Relaxed structures: Pm-3m BaMoO3(111) on P63/mmc Hf(0001)

1 cell of BaMoO3(111) on 3 of Hf(0001), with [1-10] along [1-100]; the film is strained by −3.3% and −3.3% in the plane and +2.8% along its normal. The learned potential PET-MAD placed the film on the substrate, for up to three pairs of terminations. DFT then relaxed up to 6 Å on each side of the interface, with the rest of the substrate held and the rest of the film rigid, and the same atoms of each slab alone.

The interface (5 Ba, 15 Hf, 5 Mo and 15 O atoms), relaxed in r2SCAN+rVV10:
40
Lattice="0 5.5126 0 -4.7741 -2.7563 0 0 0 36" pbc="T T F"
Hf -3.186 -1.838 6.538
Hf -1.595 0.919 6.538
Hf -0.003 3.675 6.538
Hf -3.183 1.836 8.959
Hf -0.001 1.836 8.959
Hf -1.592 4.593 8.959
Hf -3.183 -1.837 11.522
Hf -1.591 0.919 11.522
Hf 0 3.675 11.522
Hf -1.731 -0.832 13.996
Hf -0.017 1.68 14.03
Hf -3.062 1.912 14.035
Hf -0.017 3.676 16.189
Hf -1.628 0.912 16.509
Hf -3.26 -1.841 17.228
Mo -0.856 3.67 18.584
O -2.9 3.655 19.317
Ba -2.598 0.909 19.859
O -0.296 2.291 19.931
O -0.302 5.037 19.943
Mo -4.214 -1.846 20.936
O -3.317 2.297 22.147
O -3.321 -0.462 22.157
Ba -0.965 3.669 22.207
O -0.93 0.915 22.262
Mo -2.558 0.912 23.393
Ba -4.159 -1.843 24.576
O -1.77 -0.464 24.576
O -4.157 0.911 24.576
O -1.774 2.293 24.576
Mo -0.976 3.67 25.744
O -0.183 2.297 26.926
O -2.562 3.671 26.928
O -0.184 5.044 26.928
Ba -2.57 0.915 27.007
Mo -4.161 -1.84 28.277
O -3.385 -0.492 29.182
O -0.944 0.915 29.178
O -3.383 2.325 29.181
Ba -0.98 3.672 29.439

The strained slab of Pm-3m BaMoO3(111) alone (5 Ba, 5 Mo and 15 O atoms), relaxed in r2SCAN+rVV10:
25
Lattice="0 5.5126 0 -4.7741 -2.7563 0 0 0 24" pbc="T T F"
Mo -1.059 3.655 6.725
O -2.761 3.661 7.378
O -0.222 2.212 7.469
O -0.23 5.091 7.479
Ba -2.641 0.901 7.769
Mo -4.23 -1.854 8.766
O -3.402 -0.455 9.98
O -1.044 0.905 10.008
O -3.405 2.267 9.982
Ba -1.028 3.66 10.091
Mo -2.622 0.903 11.235
Ba -4.217 -1.851 12.413
O -1.828 -0.472 12.413
O -4.215 0.903 12.414
O -1.832 2.284 12.413
Mo -1.034 3.662 13.581
Ba -2.628 0.906 14.844
O -0.242 2.289 14.764
O -2.62 3.662 14.765
O -0.242 5.035 14.765
Mo -4.219 -1.848 16.115
O -3.443 -0.5 17.02
O -1.002 0.906 17.016
O -3.441 2.317 17.019
Ba -1.038 3.663 17.276

The interface (5 Ba, 15 Hf, 5 Mo and 15 O atoms), relaxed in r2SCAN+rVV10:
40
Lattice="0 5.5126 0 -4.7741 -2.7563 0 0 0 35.84" pbc="T T F"
Hf -3.186 -1.838 6.638
Hf -1.595 0.919 6.638
Hf -0.003 3.675 6.638
Hf -3.183 1.836 9.059
Hf -0.001 1.836 9.059
Hf -1.592 4.593 9.059
Hf -3.183 -1.837 11.622
Hf -1.591 0.919 11.622
Hf 0 3.675 11.622
Hf -1.815 -0.785 14.123
Hf -0.019 1.575 14.127
Hf -2.961 1.952 14.125
Hf -0.005 3.665 15.942
Hf -1.578 0.9 16.902
Hf -3.173 3.651 17.167
O -2.358 -0.447 18.532
O -0.035 0.91 18.541
O -2.375 2.238 18.539
Ba -4.772 0.899 18.869
Mo -1.59 0.897 19.887
O -3.17 0.898 21.1
O -0.799 2.271 21.104
Ba -3.179 3.657 21.056
O -0.792 5.043 21.1
Mo -4.769 0.904 22.284
O -3.972 -0.475 23.489
Ba -1.586 0.905 23.499
O -3.972 2.285 23.485
O -1.59 3.664 23.488
Mo -3.175 3.663 24.677
Ba -4.767 0.906 25.824
O -4.756 -1.85 25.919
O -2.38 -0.476 25.913
O -2.38 2.292 25.91
Mo -1.585 0.91 27.145
Ba -3.175 3.666 28.125
O -3.087 0.911 28.438
O -0.838 -0.374 28.482
O -0.837 2.206 28.458
Mo -4.77 0.913 29.179

The strained slab of Pm-3m BaMoO3(111) alone (5 Ba, 5 Mo and 15 O atoms), relaxed in r2SCAN+rVV10:
25
Lattice="0 5.5126 0 -4.7741 -2.7563 0 0 0 24" pbc="T T F"
Ba -4.773 0.897 6.719
O -2.366 -0.446 6.975
O -0.039 0.899 6.977
O -2.364 2.242 6.977
Mo -1.591 0.896 7.905
Ba -3.183 3.652 9.127
O -3.186 0.896 9.234
O -0.793 2.279 9.24
O -0.794 5.028 9.235
Mo 0 3.651 10.434
O -3.98 -0.482 11.616
Ba -1.593 0.894 11.56
O -3.979 2.275 11.611
O -1.593 3.653 11.613
Mo -3.182 3.653 12.781
Ba -4.773 0.896 13.927
O -4.763 -1.86 14.022
O -2.386 -0.486 14.017
O -2.386 2.282 14.014
Mo -1.591 0.9 15.249
Ba -3.181 3.656 16.228
O -3.093 0.901 16.542
O -0.844 -0.384 16.586
O -0.843 2.196 16.562
Mo -0.002 3.66 17.283
